Relaxed structures from a DFT study of these cases:
- a regular Si-Si bond with added H near the interface of nitrided SiO2 on Si(001)
- a regular Si-Si bond near the interface of nitrided SiO2 on Si(001)

They can include metastable forms and reference structures, such as a clean host or a free molecule. Learned potentials proposed many of the starting structures, and made any amorphous part.

A periodic cell (H6N9O79Si169, charge -1), relaxed in r2SCAN:
263
Lattice="12.1738 0 0 0 12.1738 0 0.1774 0.0424 29.7856" pbc="T T T"
O 0.747 5.762 0.129
O 4.866 9.855 0.16
O 7.218 2.591 0.291
Si 10.698 11.719 0.338
Si 1.616 0.287 0.376
Si 8.767 3.046 0.558
O 1.294 3.399 0.634
Si 4.038 5.379 0.556
Si 10.767 7.875 0.598
Si 6.366 10.364 0.61
Si 5.788 1.913 0.669
Si 8.486 6.996 0.732
Si 3.421 9.284 0.721
Si 0.074 6.333 1.56
Si 9.794 1.258 1.737
Si 1.413 2.207 1.755
Si 10.944 9.871 1.809
Si 4.86 3.661 1.908
Si 8.607 4.963 1.883
Si 3.76 7.295 1.868
Si 7.351 8.647 1.907
Si 6.118 0.035 2.002
Si 2.423 10.935 1.971
Si 11.644 1.841 3.106
Si 10.554 5.436 3.089
Si 1.843 6.761 3.117
Si 8.034 0.617 3.228
Si 6.744 4.317 3.206
Si 5.558 7.921 3.242
Si 0.593 10.303 3.247
Si 3.083 2.968 3.255
Si 9.167 9.291 3.253
Si 4.253 11.642 3.295
Si 9.855 7.325 4.443
Si 0.026 0.02 4.535
Si 11.042 3.647 4.525
Si 2.434 4.892 4.479
Si 7.397 2.476 4.551
Si 6.147 6.107 4.597
Si 1.252 8.506 4.587
Si 4.902 9.762 4.573
Si 3.715 1.241 4.688
Si 8.596 11.035 4.678
Si 1.841 0.615 5.933
Si 9.225 3.049 5.926
Si 0.66 4.285 5.889
Si 4.274 5.485 5.882
Si 8.023 6.722 5.867
Si 11.599 7.915 5.919
Si 3.086 9.138 5.931
Si 6.728 10.386 5.943
Si 5.584 1.863 5.955
Si 10.427 11.651 5.996
Si 1.295 2.483 7.234
Si 6.155 0.029 7.318
Si 4.922 3.691 7.284
Si 8.603 4.907 7.253
Si 0.045 6.098 7.279
Si 3.69 7.3 7.275
Si 7.374 8.535 7.256
Si 11.013 9.756 7.276
Si 2.466 10.96 7.291
Si 9.926 1.313 7.384
Si 8.02 0.649 8.616
Si 3.087 3.061 8.636
Si 6.76 4.316 8.617
Si 10.388 5.54 8.643
Si 5.535 7.913 8.618
Si 9.178 9.165 8.638
Si 4.304 11.58 8.64
Si 1.874 6.694 8.652
Si 0.662 10.306 8.655
Si 11.873 1.952 8.85
H 1.011 2.363 9.837
Si 3.664 1.225 9.982
Si 7.355 2.462 9.954
Si 10.981 3.761 10.028
Si 2.497 4.884 10.018
Si 6.147 6.119 10.02
Si 9.78 7.353 10.019
Si 1.26 8.497 10.036
Si 4.892 9.731 9.986
Si 8.56 10.984 9.992
Si 12.225 12.115 10.002
Si 5.514 1.846 11.285
Si 9.161 3.103 11.323
Si 6.722 10.346 11.327
Si 10.402 11.55 11.341
Si 1.852 0.599 11.355
Si 0.668 4.279 11.37
Si 4.316 5.538 11.396
Si 7.967 6.722 11.397
Si 11.596 7.929 11.411
Si 3.079 9.124 11.395
Si 9.835 1.263 12.611
Si 6.074 12.184 12.631
Si 1.298 2.439 12.703
Si 4.974 3.67 12.672
Si 7.335 8.555 12.744
Si 2.424 10.944 12.748
Si 8.573 4.874 12.752
Si 12.223 6.09 12.755
Si 3.704 7.353 12.825
Si 10.988 9.772 12.77
Si 7.957 0.661 13.846
Si 11.643 1.816 14.039
Si 3.173 3.053 14.011
Si 4.267 11.552 14.041
Si 6.755 4.251 14.111
Si 10.414 5.419 14.12
Si 1.821 6.739 14.15
Si 9.152 9.177 14.106
Si 5.561 7.978 14.194
Si 0.612 10.355 14.193
Si 8.522 11.134 15.304
Si 3.751 1.229 15.376
Si 7.403 2.36 15.356
Si 2.518 4.843 15.366
Si 9.781 7.281 15.378
Si 12.182 0.051 15.526
Si 11.037 3.57 15.488
Si 6.152 6.046 15.497
Si 1.179 8.528 15.601
Si 4.958 9.882 15.555
Si 5.749 1.282 16.622
Si 1.861 0.92 16.734
Si 9.36 2.414 16.669
Si 0.874 3.868 16.706
Si 4.161 5.822 16.729
Si 7.924 6.966 16.723
Si 6.614 11.225 16.697
Si 10.11 12.179 16.69
Si 3.184 8.892 16.807
Si 11.374 8.067 16.883
O 3.701 7.359 17.05
O 7.25 8.485 17.02
H 10.785 9.434 16.959
O 1.387 2.406 17.285
H 5.58 1.841 17.991
O 0.72 4.885 17.975
O 2.329 12.158 18.009
O 9.014 3.213 18.111
O 4.229 5.167 18.231
N 9.959 11.346 18.248
O 0.417 10.479 18.386
N 7.182 10.801 18.365
Si 7.043 9.097 18.522
N 3.011 9.493 18.454
Si 1.957 10.802 18.818
Si 8.409 6.682 19.017
O 5.572 8.719 19.042
Si 8.472 11.661 19.101
Si 11.192 7.464 19.235
Si 11.198 10.58 19.205
O 8.192 1.089 19.306
O 8.138 8.277 19.417
Si 8.377 2.693 19.51
Si 0.839 5.222 19.547
O 7.142 5.843 19.557
Si 4.072 8.739 19.614
Si 3.807 5.593 19.742
N 9.948 6.201 19.677
O 0.426 6.79 19.736
O 6.903 3.285 19.893
O 3.706 7.196 19.964
O 2.34 4.979 20.093
N 10.971 9.018 20.05
O 11.883 4.342 20.308
O 1.966 11.041 20.418
O 11.339 11.701 20.395
Si 6.543 4.729 20.55
O 8.76 11.143 20.619
Si 10.362 4.797 20.703
O 4.945 4.924 20.69
N 9.392 3.295 20.799
O 4.051 9.627 20.979
Si 10.087 11.668 21.427
Si 2.919 10.583 21.64
Si 10.743 9.011 21.785
O 7.337 4.983 21.945
O 9.824 0.89 22.101
O 9.436 8.18 22.247
Si 9.31 2.396 22.31
O 10.477 5.339 22.252
O 3.475 11.95 22.298
O 10.489 10.49 22.432
O 12.047 8.468 22.585
O 2.169 9.717 22.767
O 7.846 2.238 23.035
O 5.846 0.51 23.081
O 10.382 3.004 23.342
Si 7.05 5.641 23.392
Si 10.986 4.485 23.537
O 5.452 5.533 23.477
O 7.441 7.206 23.545
Si 4.307 0.322 23.556
O 0.422 4.438 23.608
Si 0.951 9.106 23.614
Si 8.751 8.157 23.724
Si 6.988 1.227 23.987
O 2.898 5.238 24
O 3.853 1.775 24.152
O 8.397 9.642 24.302
O 7.792 4.771 24.542
O 7.921 0.068 24.566
Si 4.37 5.431 24.64
O 1.434 7.911 24.588
O 0.37 10.271 24.561
Si 1.573 4.64 24.713
H 9.669 7.521 24.663
O 4.156 11.398 24.738
O 10.374 5.029 24.925
O 10.292 11.448 25.082
O 6.184 1.956 25.234
Si 8.738 10.99 25.152
Si 4.627 2.458 25.438
O 1.881 3.294 25.545
O 4.662 4.081 25.489
O 4.505 6.791 25.506
Si 8.973 4.63 25.648
Si 11.665 10.914 25.74
O 1.1 5.653 25.857
O 5.359 9.39 25.886
Si 0.898 7.227 25.955
Si 4.356 10.653 26.142
O 11.5 7.439 26.217
O 9.049 3.13 26.251
Si 5.259 7.864 26.463
O 0.358 12.048 26.489
O 2.974 10.002 26.705
O 8.368 10.757 26.705
O 6.737 7.352 26.786
N 3.771 2.043 26.896
O 8.708 5.641 26.859
O 11.258 9.875 26.901
Si 2.288 2.933 27.076
O 1.695 7.781 27.231
O 9.211 8.189 27.237
O 4.85 11.747 27.247
Si 10.809 8.396 27.317
O 10.795 1.479 27.466
Si 8.142 7.006 27.485
Si 9.393 2.257 27.585
O 1.147 2.022 27.726
Si 2.863 8.743 27.734
Si 12.242 0.839 27.764
N 8.231 1.04 27.849
H 7.265 1.341 27.813
O 4.294 7.962 27.763
O 2.339 4.245 28.048
Si 4.208 0.845 28.05
Si 8.445 11.541 28.123
O 9.54 3.305 28.829
O 11.338 8.079 28.794
O 9.867 11.322 28.892
O 2.942 0.415 28.966
O 5.348 1.477 29.008
O 7.296 10.842 29.019
O 7.927 6.804 29.057
H 5.117 5.617 29.174
O 2.558 9.199 29.237
N 0.212 0.105 29.344
Si 2.095 4.696 29.609

A periodic cell (H6N9O79Si169, charge -1), relaxed in r2SCAN:
263
Lattice="12.1738 0 0 0 12.1738 0 0.1774 0.0424 29.7856" pbc="T T T"
O 0.742 5.757 0.127
O 4.866 9.849 0.162
O 7.219 2.588 0.297
Si 10.699 11.72 0.339
Si 1.617 0.287 0.377
Si 8.768 3.046 0.559
O 1.298 3.396 0.632
Si 4.035 5.38 0.554
Si 10.772 7.876 0.597
Si 6.364 10.366 0.611
Si 5.786 1.914 0.671
Si 8.49 6.996 0.73
Si 3.421 9.279 0.725
Si 0.076 6.332 1.559
Si 9.796 1.259 1.738
Si 1.416 2.206 1.756
Si 10.953 9.872 1.808
Si 4.857 3.663 1.906
Si 8.611 4.964 1.884
Si 3.76 7.29 1.874
Si 7.355 8.648 1.903
Si 6.109 0.036 2.005
Si 2.425 10.934 1.972
Si 11.647 1.842 3.107
Si 10.558 5.438 3.089
Si 1.841 6.75 3.119
Si 8.031 0.617 3.224
Si 6.741 4.322 3.202
Si 5.562 7.924 3.24
Si 9.175 9.284 3.245
Si 3.083 2.97 3.257
Si 0.6 10.302 3.252
Si 4.247 11.642 3.306
Si 9.861 7.327 4.449
Si 0.049 0.029 4.539
Si 7.38 2.474 4.543
Si 11.056 3.654 4.523
Si 2.428 4.884 4.489
Si 6.152 6.112 4.596
Si 1.256 8.498 4.583
Si 4.899 9.757 4.574
Si 3.702 1.246 4.694
Si 8.592 11.026 4.662
Si 9.213 3.079 5.896
Si 0.66 4.272 5.916
Si 4.276 5.495 5.875
Si 8.03 6.721 5.872
Si 11.606 7.921 5.923
Si 3.08 9.135 5.929
Si 6.734 10.377 5.934
Si 1.846 0.624 5.968
Si 5.575 1.859 5.962
Si 10.438 11.619 5.97
Si 6.167 0.014 7.308
Si 9.814 1.276 7.302
Si 1.276 2.473 7.307
Si 4.937 3.713 7.273
Si 8.61 4.908 7.269
Si 0.051 6.103 7.278
Si 3.694 7.303 7.275
Si 7.377 8.532 7.258
Si 11.029 9.756 7.296
Si 2.483 10.961 7.296
Si 7.991 0.635 8.648
Si 3.105 3.14 8.624
Si 6.769 4.302 8.63
Si 5.542 7.897 8.62
Si 9.185 9.155 8.64
Si 4.342 11.527 8.62
Si 11.632 1.877 8.666
Si 10.416 5.519 8.652
Si 1.87 6.721 8.653
Si 0.676 10.352 8.668
H 2.107 0.718 8.838
Si 3.43 1.149 9.802
Si 0.074 0.025 9.989
Si 7.328 2.45 9.985
Si 11.023 3.705 10.009
Si 2.513 4.928 10.031
Si 6.154 6.109 10.021
Si 9.787 7.338 10.022
Si 1.254 8.525 10.036
Si 4.916 9.713 9.992
Si 8.568 10.968 10.005
Si 5.4 1.822 11.198
Si 9.175 3.089 11.313
Si 6.724 10.35 11.341
Si 10.418 11.571 11.325
Si 1.837 0.588 11.43
Si 0.686 4.283 11.379
Si 4.332 5.539 11.415
Si 7.971 6.722 11.399
Si 11.599 7.934 11.409
Si 3.083 9.131 11.394
Si 6.055 0.042 12.596
Si 9.825 1.259 12.617
Si 4.988 3.639 12.644
Si 1.305 2.449 12.739
Si 8.58 4.867 12.742
Si 7.339 8.557 12.748
Si 12.217 6.091 12.752
Si 3.712 7.36 12.827
Si 10.989 9.783 12.76
Si 2.419 10.931 12.778
Si 7.935 0.664 13.836
Si 11.63 1.823 14.045
Si 3.196 3.064 14.015
Si 4.278 11.563 14.035
Si 6.752 4.246 14.096
Si 10.411 5.418 14.12
Si 1.827 6.733 14.145
Si 9.156 9.187 14.102
Si 5.565 7.982 14.2
Si 0.602 10.347 14.204
Si 8.517 11.143 15.299
Si 3.753 1.232 15.377
Si 7.399 2.362 15.352
Si 2.524 4.844 15.37
Si 9.783 7.288 15.373
Si 12.179 0.055 15.528
Si 11.031 3.575 15.497
Si 6.158 6.041 15.49
Si 1.176 8.518 15.602
Si 4.959 9.889 15.552
Si 5.749 1.287 16.625
Si 1.861 0.922 16.733
Si 9.352 2.418 16.67
Si 0.875 3.871 16.706
Si 4.168 5.824 16.728
Si 7.925 6.968 16.716
Si 6.613 11.229 16.697
Si 10.105 12.183 16.689
Si 3.186 8.894 16.803
Si 11.374 8.063 16.886
O 3.712 7.363 17.046
O 7.25 8.486 17.017
H 10.79 9.431 16.96
O 1.385 2.408 17.284
H 5.579 1.844 17.995
O 0.721 4.888 17.974
O 2.327 12.16 18.008
O 9.003 3.216 18.113
O 4.232 5.17 18.231
N 9.957 11.346 18.246
O 0.416 10.48 18.384
N 7.18 10.801 18.365
Si 7.042 9.096 18.519
N 3.01 9.494 18.451
Si 1.956 10.803 18.816
Si 8.409 6.68 19.011
O 5.57 8.718 19.039
Si 8.47 11.661 19.101
Si 11.19 7.463 19.235
Si 11.196 10.581 19.203
O 8.189 1.089 19.308
O 8.136 8.274 19.414
Si 8.372 2.693 19.512
Si 0.839 5.223 19.547
O 7.143 5.837 19.549
Si 4.071 8.741 19.61
Si 3.806 5.596 19.742
N 9.946 6.199 19.676
O 0.424 6.79 19.739
O 6.898 3.282 19.901
O 3.703 7.199 19.962
N 10.969 9.018 20.049
O 2.34 4.98 20.092
O 11.882 4.341 20.306
O 1.965 11.042 20.416
O 11.337 11.702 20.393
Si 6.542 4.731 20.549
O 8.759 11.142 20.619
Si 10.361 4.796 20.702
O 4.945 4.93 20.691
N 9.391 3.295 20.799
O 4.05 9.629 20.976
Si 10.086 11.668 21.425
Si 2.918 10.584 21.638
Si 10.742 9.011 21.784
O 7.338 4.99 21.943
O 9.822 0.89 22.101
O 9.435 8.181 22.247
Si 9.309 2.396 22.31
O 10.477 5.339 22.25
O 3.475 11.95 22.298
O 10.488 10.491 22.431
O 12.045 8.468 22.585
O 2.167 9.718 22.765
O 7.845 2.239 23.035
O 5.845 0.508 23.083
O 10.382 3.004 23.342
Si 7.051 5.643 23.391
Si 10.987 4.485 23.534
O 5.453 5.532 23.478
O 7.441 7.208 23.548
Si 4.306 0.322 23.557
O 0.422 4.438 23.605
Si 0.95 9.107 23.613
Si 8.751 8.159 23.725
Si 6.988 1.227 23.987
O 2.898 5.239 24
O 3.853 1.776 24.151
O 8.396 9.643 24.305
O 7.794 4.771 24.539
O 7.921 0.069 24.569
Si 4.37 5.432 24.64
O 1.435 7.912 24.587
O 0.369 10.271 24.561
Si 1.573 4.64 24.712
H 9.67 7.523 24.662
O 4.154 11.399 24.74
O 10.376 5.03 24.924
O 10.292 11.449 25.084
O 6.184 1.956 25.235
Si 8.738 10.991 25.154
Si 4.627 2.458 25.437
O 1.88 3.294 25.543
O 4.661 4.081 25.49
O 4.506 6.791 25.506
Si 8.975 4.631 25.646
Si 11.665 10.915 25.74
O 1.1 5.654 25.855
O 5.357 9.391 25.888
Si 0.899 7.227 25.953
Si 4.355 10.654 26.144
O 11.501 7.441 26.216
O 9.052 3.132 26.251
Si 5.259 7.864 26.463
O 0.358 12.049 26.489
O 2.974 10.003 26.71
O 8.368 10.758 26.708
O 6.737 7.354 26.788
N 3.771 2.043 26.895
O 8.709 5.643 26.856
O 11.259 9.876 26.902
Si 2.287 2.932 27.074
O 1.696 7.78 27.23
O 9.213 8.19 27.237
O 4.851 11.748 27.249
Si 10.811 8.397 27.317
O 10.796 1.48 27.469
Si 8.144 7.007 27.484
Si 9.393 2.259 27.585
O 1.147 2.022 27.726
Si 2.864 8.742 27.736
Si 12.243 0.84 27.765
N 8.231 1.042 27.848
H 7.264 1.343 27.807
O 4.294 7.961 27.764
O 2.339 4.245 28.045
Si 4.208 0.847 28.051
Si 8.444 11.544 28.125
O 9.539 3.307 28.83
O 11.341 8.079 28.793
O 9.865 11.325 28.895
O 2.943 0.417 28.967
O 5.348 1.481 29.008
O 7.293 10.85 29.021
O 7.931 6.801 29.056
H 5.112 5.617 29.17
O 2.558 9.193 29.241
N 0.213 0.106 29.345
Si 2.094 4.695 29.606

A periodic cell (H6N9O79Si169, net moment 1 μB), relaxed in r2SCAN:
263
Lattice="12.1738 0 0 0 12.1738 0 0.1774 0.0424 29.7856" pbc="T T T"
O 0.738 5.762 0.126
O 4.858 9.848 0.164
O 7.21 2.588 0.303
Si 10.692 11.717 0.333
Si 1.609 0.285 0.368
Si 4.027 5.377 0.549
Si 8.759 3.043 0.554
O 1.284 3.405 0.64
Si 10.762 7.876 0.594
Si 6.356 10.363 0.609
Si 5.777 1.91 0.666
Si 8.482 6.992 0.725
Si 3.412 9.278 0.718
Si 0.069 6.334 1.554
Si 9.786 1.255 1.734
Si 1.406 2.205 1.748
Si 10.938 9.871 1.808
Si 4.846 3.658 1.902
Si 8.603 4.96 1.881
Si 3.753 7.288 1.867
Si 7.344 8.641 1.901
Si 6.098 0.033 2.004
Si 2.414 10.932 1.966
Si 11.637 1.839 3.1
Si 10.552 5.435 3.083
Si 1.836 6.753 3.114
Si 8.021 0.613 3.219
Si 6.73 4.32 3.194
Si 5.553 7.913 3.237
Si 9.159 9.283 3.246
Si 0.59 10.299 3.245
Si 3.072 2.964 3.254
Si 4.233 11.639 3.302
Si 9.85 7.321 4.44
Si 0.031 0.023 4.529
Si 7.367 2.473 4.531
Si 11.05 3.649 4.519
Si 2.427 4.886 4.478
Si 6.141 6.101 4.599
Si 1.25 8.501 4.581
Si 4.897 9.754 4.563
Si 3.687 1.24 4.697
Si 8.573 11.025 4.663
Si 9.196 3.084 5.882
Si 0.66 4.284 5.902
Si 4.265 5.48 5.883
Si 8.02 6.721 5.866
Si 11.597 7.911 5.91
Si 3.089 9.125 5.918
Si 6.715 10.378 5.942
Si 1.821 0.613 5.967
Si 5.565 1.856 5.952
Si 10.425 11.613 5.961
Si 6.122 0.017 7.313
Si 9.776 1.27 7.277
Si 1.239 2.479 7.29
Si 4.904 3.682 7.283
Si 8.593 4.909 7.262
Si 12.216 6.1 7.275
Si 3.689 7.296 7.275
Si 7.364 8.53 7.255
Si 11 9.738 7.277
Si 2.459 10.932 7.286
Si 7.968 0.628 8.637
Si 11.569 1.923 8.638
Si 6.745 4.312 8.622
Si 10.399 5.528 8.645
Si 1.871 6.693 8.647
Si 5.531 7.91 8.619
Si 9.171 9.149 8.634
Si 0.659 10.268 8.643
Si 4.28 11.573 8.649
Si 3.079 3.056 8.655
H 1.418 0.469 8.906
Si 0.19 0.062 9.89
Si 3.687 1.228 10.011
Si 7.373 2.473 9.964
Si 11.017 3.732 10.017
Si 2.511 4.895 10.027
Si 6.15 6.122 10.023
Si 9.785 7.342 10.021
Si 1.265 8.486 10.048
Si 4.908 9.734 9.987
Si 8.591 10.977 9.992
Si 5.541 1.86 11.298
Si 9.191 3.103 11.328
Si 6.742 10.348 11.33
Si 10.452 11.577 11.311
Si 1.902 0.614 11.426
Si 0.686 4.289 11.385
Si 4.329 5.542 11.408
Si 7.973 6.723 11.399
Si 11.601 7.924 11.412
Si 3.092 9.127 11.396
Si 9.864 1.264 12.607
Si 6.095 12.188 12.631
Si 1.316 2.459 12.74
Si 4.993 3.678 12.683
Si 7.347 8.558 12.746
Si 11.015 9.787 12.75
Si 8.589 4.879 12.751
Si 12.222 6.091 12.765
Si 3.716 7.36 12.832
Si 2.436 10.931 12.773
Si 7.981 0.656 13.842
Si 3.2 3.066 14.03
Si 4.288 11.561 14.046
Si 11.652 1.822 14.052
Si 6.776 4.255 14.116
Si 10.42 5.42 14.132
Si 9.171 9.193 14.091
Si 1.834 6.737 14.152
Si 5.574 7.981 14.201
Si 0.618 10.355 14.205
Si 8.54 11.136 15.307
Si 3.766 1.232 15.386
Si 7.425 2.359 15.351
Si 2.532 4.85 15.378
Si 9.798 7.299 15.374
Si 12.194 0.055 15.536
Si 11.046 3.574 15.501
Si 6.171 6.049 15.503
Si 1.187 8.524 15.606
Si 4.971 9.887 15.559
Si 5.77 1.287 16.621
Si 1.874 0.922 16.744
Si 9.37 2.416 16.679
Si 0.887 3.873 16.715
Si 4.178 5.827 16.736
Si 7.94 6.978 16.724
Si 6.629 11.227 16.698
Si 10.121 12.181 16.7
Si 3.195 8.898 16.812
Si 11.384 8.072 16.891
H 10.799 9.441 16.949
O 3.72 7.366 17.04
O 7.256 8.491 17.019
O 1.399 2.41 17.285
H 5.606 1.856 17.986
O 0.729 4.891 17.978
O 2.338 12.158 18.013
O 9.016 3.218 18.112
O 4.236 5.171 18.233
N 9.966 11.346 18.249
O 0.42 10.483 18.385
N 7.191 10.804 18.361
Si 7.047 9.1 18.525
N 3.015 9.494 18.454
Si 1.96 10.801 18.825
Si 8.417 6.684 19.021
O 5.574 8.726 19.038
Si 8.478 11.665 19.105
Si 11.198 7.467 19.245
Si 11.204 10.583 19.214
O 8.198 1.093 19.298
O 8.141 8.278 19.417
Si 8.381 2.697 19.514
O 7.149 5.837 19.543
Si 0.845 5.225 19.554
Si 4.077 8.743 19.619
Si 3.812 5.596 19.748
N 9.955 6.204 19.677
O 0.434 6.794 19.738
O 6.905 3.286 19.893
O 3.71 7.199 19.96
O 2.346 4.981 20.094
N 10.974 9.021 20.054
O 11.886 4.344 20.306
O 1.965 11.037 20.422
O 11.341 11.706 20.398
Si 6.55 4.732 20.549
O 8.764 11.146 20.62
Si 10.366 4.798 20.708
O 4.953 4.93 20.69
N 9.395 3.297 20.8
O 4.054 9.632 20.981
Si 10.09 11.672 21.432
Si 2.919 10.584 21.647
Si 10.742 9.012 21.791
O 7.345 4.995 21.94
O 9.822 0.894 22.102
O 9.433 8.184 22.247
Si 9.307 2.4 22.315
O 10.48 5.342 22.253
O 3.472 11.952 22.299
O 10.49 10.492 22.435
O 12.046 8.467 22.585
O 2.17 9.713 22.77
O 7.842 2.242 23.033
O 5.843 0.512 23.083
O 10.378 3.008 23.346
Si 7.05 5.644 23.391
Si 10.987 4.488 23.539
O 5.453 5.523 23.476
O 7.434 7.21 23.545
Si 4.304 0.325 23.558
O 0.422 4.439 23.604
Si 0.95 9.105 23.616
Si 8.744 8.161 23.725
Si 6.985 1.23 23.987
O 2.897 5.235 23.999
O 3.851 1.779 24.152
O 8.39 9.645 24.302
O 7.795 4.774 24.537
O 7.919 0.073 24.569
Si 4.369 5.429 24.639
O 1.431 7.909 24.591
O 0.366 10.27 24.561
Si 1.572 4.638 24.711
H 9.662 7.525 24.663
O 4.151 11.402 24.74
O 10.376 5.034 24.927
O 10.286 11.447 25.086
O 6.182 1.958 25.237
Si 8.732 10.992 25.152
Si 4.624 2.46 25.438
O 1.874 3.29 25.543
O 4.657 4.083 25.496
O 4.505 6.791 25.501
Si 8.974 4.633 25.646
Si 11.661 10.913 25.738
O 1.098 5.65 25.856
O 5.354 9.39 25.887
Si 0.893 7.222 25.955
Si 4.351 10.652 26.141
O 9.048 3.132 26.249
O 11.496 7.435 26.22
Si 5.256 7.863 26.46
O 0.354 12.049 26.488
O 2.969 10.001 26.706
O 8.358 10.757 26.706
O 6.733 7.354 26.789
N 3.766 2.041 26.895
O 8.706 5.642 26.858
O 11.255 9.875 26.902
Si 2.282 2.929 27.072
O 1.689 7.776 27.233
O 9.208 8.19 27.245
Si 10.806 8.397 27.316
O 4.846 11.742 27.25
O 10.79 1.48 27.473
Si 8.139 7.005 27.483
Si 9.388 2.258 27.581
O 1.145 2.019 27.732
Si 2.859 8.739 27.73
Si 12.238 0.839 27.76
N 8.225 1.042 27.849
H 7.259 1.339 27.781
O 4.29 7.959 27.762
Si 4.202 0.843 28.046
O 2.332 4.241 28.046
Si 8.436 11.544 28.12
O 9.531 3.305 28.83
O 11.337 8.085 28.796
O 9.857 11.323 28.895
O 2.939 0.41 28.968
O 5.339 1.476 29.009
O 7.289 10.849 29.026
O 7.922 6.797 29.056
H 5.113 5.612 29.174
O 2.552 9.192 29.236
N 0.205 0.103 29.343
Si 2.085 4.695 29.602
